Relaxed crystal structures

CsGdGeS4 (P21), relaxed in r2SCAN+rVV10:
{"group": "P2_1", "cell": {"a": 6.455, "b": 6.744, "c": 9.347, "beta": 109.32}, "sites": [["Cs", "2a", 0.2369, 0, 0.4382], ["Gd", "2a", 0.2696, 0.0226, 0.9531], ["Ge", "2a", 0.2891, 0.4872, 0.1679], ["S", "2a", 0.0698, 0.4251, 0.9349], ["S", "2a", 0.092, 0.492, 0.3181], ["S", "2a", 0.4615, 0.7482, 0.7927], ["S", "2a", 0.4942, 0.757, 0.1914]]}

CsEuGeS4 (P21), relaxed in r2SCAN+rVV10:
{"group": "P2_1", "cell": {"a": 6.57, "b": 6.796, "c": 9.327, "beta": 109.16}, "sites": [["Cs", "2a", 0.2353, 0, 0.4375], ["Eu", "2a", 0.2634, 0.0335, 0.9475], ["Ge", "2a", 0.292, 0.4873, 0.1706], ["S", "2a", 0.0722, 0.4284, 0.9378], ["S", "2a", 0.1001, 0.4906, 0.3233], ["S", "2a", 0.463, 0.7506, 0.7895], ["S", "2a", 0.4861, 0.7589, 0.1922]]}

CsPbGdS4 (P21), relaxed in r2SCAN+rVV10:
{"group": "P2_1", "cell": {"a": 6.781, "b": 6.932, "c": 9.448, "beta": 109.55}, "sites": [["Cs", "2a", 0.237, 0, 0.4386], ["Gd", "2a", 0.2769, 0.0216, 0.9527], ["Pb", "2a", 0.2791, 0.4967, 0.1693], ["S", "2a", 0.0283, 0.385, 0.9255], ["S", "2a", 0.0626, 0.4881, 0.3301], ["S", "2a", 0.4473, 0.7404, 0.8001], ["S", "2a", 0.5185, 0.7753, 0.1927]]}

CsLuSnS4 (P21), relaxed in r2SCAN+rVV10:
{"group": "P2_1", "cell": {"a": 6.554, "b": 6.812, "c": 9.418, "beta": 109.75}, "sites": [["Cs", "2a", 0.2395, 0, 0.4405], ["Lu", "2a", 0.2756, 0.0212, 0.954], ["Sn", "2a", 0.2801, 0.4938, 0.1642], ["S", "2a", 0.0287, 0.3963, 0.9268], ["S", "2a", 0.0671, 0.4901, 0.3215], ["S", "2a", 0.4506, 0.7422, 0.8051], ["S", "2a", 0.5168, 0.7674, 0.1852]]}

CsLuSnS4 (R-3), relaxed in r2SCAN+rVV10:
{"group": "R-3", "cell": {"a": 6.597, "c": 37.864}, "sites": [["Cs", "6c", 0, 0, 0.2128], ["Lu", "6c", 0, 0, 0.3349], ["Sn", "6c", 0, 0, 0.0614], ["S", "6c", 0, 0, 0.1224], ["S", "18f", 0.3538, 0.006, 0.0413]]}

CsLuGeS4 (R-3), relaxed in r2SCAN+rVV10:
{"group": "R-3", "cell": {"a": 6.442, "c": 36.914}, "sites": [["Cs", "6c", 0, 0, 0.2122], ["Lu", "6c", 0, 0, 0.3351], ["Ge", "6c", 0, 0, 0.0611], ["S", "6c", 0, 0, 0.1189], ["S", "18f", 0.3371, 0.0066, 0.0422]]}

CsGdSnS4 (P21), relaxed in r2SCAN+rVV10:
{"group": "P2_1", "cell": {"a": 6.698, "b": 6.88, "c": 9.413, "beta": 109.25}, "sites": [["Cs", "2a", 0.2393, 0, 0.4397], ["Gd", "2a", 0.2742, 0.0223, 0.952], ["Sn", "2a", 0.2787, 0.4923, 0.1673], ["S", "2a", 0.0402, 0.4005, 0.9265], ["S", "2a", 0.0711, 0.4901, 0.3264], ["S", "2a", 0.4563, 0.7441, 0.7978], ["S", "2a", 0.5057, 0.7672, 0.1897]]}

CsLuSnS4 (C2/m), relaxed in r2SCAN+rVV10:
{"group": "C2/m", "cell": {"a": 12.259, "b": 8.249, "c": 8.923, "beta": 111.91}, "sites": [["Cs", "4f", 0.25, 0.25, 0.5], ["Lu", "4g", 0, 0.2517, 0], ["Sn", "4i", 0.3299, 0, 0.1316], ["S", "4i", 0.1404, 0, 0.1577], ["S", "4i", 0.6541, 0, 0.1316], ["S", "8j", 0.9299, 0.2569, 0.2466]]}

CsLuSnS4 (P21/m), relaxed in r2SCAN+rVV10:
{"group": "P2_1/m", "cell": {"a": 6.59, "b": 7.55, "c": 8.67, "beta": 104.45}, "sites": [["Cs", "2e", 0.1785, 0.25, 0.4997], ["Lu", "2e", -0.0006, 0.25, -0.0049], ["Sn", "2b", 0.5, 0, 0], ["S", "2e", 0.4021, 0.25, 0.1724], ["S", "2e", 0.5998, 0.25, 0.8261], ["S", "4f", 0.8796, 0.0022, 0.1744]]}
